Relaxed crystal structures

Na7Ge2SbO10 (C2/m), relaxed in r2SCAN:
{"group": "C2/m", "cell": {"a": 5.312, "b": 15.316, "c": 5.642, "beta": 107.75}, "sites": [["Sb", "2a", 0, 0, 0], ["Ge", "4g", 0, 0.2038, 0], ["Na", "4g", 0, 0.3985, 0], ["Na", "2d", 0, 0.5, 0.5], ["Na", "4h", 0, 0.1055, 0.5], ["Na", "4h", 0, 0.3065, 0.5], ["O", "8j", 0.1995, 0.105, 0.2016], ["O", "8j", 0.2591, 0.2849, 0.199], ["O", "4i", 0.7794, 0, 0.2192]]}

Na3LiGe2O6 (C2/m), relaxed in r2SCAN:
{"group": "C2/m", "cell": {"a": 5.068, "b": 8.781, "c": 5.564, "beta": 107.76}, "sites": [["Ge", "4g", 0, 0.1673, 0], ["Li", "2b", 0, 0.5, 0], ["Na", "2c", 0, 0, 0.5], ["Na", "4h", 0, 0.343, 0.5], ["O", "4i", 0.2037, 0, 0.1955], ["O", "8j", 0.2479, 0.3184, 0.1972]]}

Na7LiGe4O12 (P2/m), relaxed in r2SCAN:
{"group": "P2/m", "cell": {"a": 5.13, "b": 8.89, "c": 5.603, "beta": 108.11}, "sites": [["Ge", "2i", 0, 0.17, 0], ["Ge", "2j", 0.5, 0.3351, 0], ["Li", "1b", 0, 0.5, 0], ["Na", "1d", 0.5, 0, 0], ["Na", "1c", 0, 0, 0.5], ["Na", "1h", 0.5, 0.5, 0.5], ["Na", "2k", 0, 0.346, 0.5], ["Na", "2l", 0.5, 0.1595, 0.5], ["O", "2m", 0.191, 0, 0.2004], ["O", "2n", 0.7015, 0.5, 0.1948], ["O", "4o", 0.2509, 0.3185, 0.1968], ["O", "4o", 0.7556, 0.1899, 0.2]]}

Na4GeO3(O2) (P-1), relaxed in r2SCAN:
{"group": "P-1", "cell": {"a": 7.539, "b": 6.953, "c": 5.235, "alpha": 92.11, "beta": 87.08, "gamma": 85.2}, "sites": [["Ge", "2i", 0.2723, 0.2057, 0.196], ["O", "2i", 0.4207, 0.356, 0.3292], ["O", "2i", -0.0844, 0.1894, 0.2292], ["O", "2i", 0.0563, 0.2792, 0.3743], ["O", "2i", 0.3262, -0.0377, 0.2523], ["O", "2i", 0.2447, 0.2448, 0.8756], ["Na", "2i", 0.4746, 0.6681, 0.2506], ["Na", "2i", 0.0303, 0.8612, 0.2295], ["Na", "2i", 0.812, 0.4969, 0.3489], ["Na", "2i", 0.6459, 0.0599, 0.29]]}

Na3LiGe2O6 (P1), relaxed in r2SCAN:
{"group": "P1", "cell": {"a": 6.006, "b": 6.125, "c": 4.92, "alpha": 89.46, "beta": 90.02, "gamma": 59.61}, "sites": [["Li", "1a", 0.829, 0.5, 0.03], ["Na", "1a", 0.4909, 0.1557, -0.0106], ["Na", "1a", 0.1652, 0.4871, 0.4964], ["Na", "1a", 0.5227, 0.8045, 0.4965], ["Ge", "1a", 0.8424, 0.1557, 0.5188], ["Ge", "1a", 0.1699, 0.8175, 0.0227], ["O", "1a", 0.8466, 0.419, 0.411], ["O", "1a", 0.5632, 0.1474, 0.4722], ["O", "1a", 0.1222, 0.5669, 0.9612], ["O", "1a", 0.4686, 0.7838, 0.9622], ["O", "1a", 0.9146, 0.1141, 0.8813], ["O", "1a", 0.1161, 0.8762, 0.3846]]}

Na3LiGe2O6 (P21), relaxed in r2SCAN:
{"group": "P2_1", "cell": {"a": 6.021, "b": 4.926, "c": 10.532, "beta": 89.08}, "sites": [["Li", "2a", 0.3472, 0.03, 0.1684], ["Na", "2a", 0.343, -0.0084, 0.8304], ["Na", "2a", 0.827, 0.0034, 0.674], ["Na", "2a", 0.8477, -0.0041, 0.3315], ["Ge", "2a", 0.1694, 0.5126, -0.0029], ["Ge", "2a", 0.664, 0.5317, 0.508], ["O", "2a", 0.2938, 0.4068, 0.1333], ["O", "2a", 0.3225, 0.4718, 0.8584], ["O", "2a", 0.7728, 0.469, 0.6555], ["O", "2a", 0.8118, 0.4641, 0.3708], ["O", "2a", 0.1088, 0.8726, 0.0157], ["O", "2a", 0.6115, 0.8946, 0.5028]]}
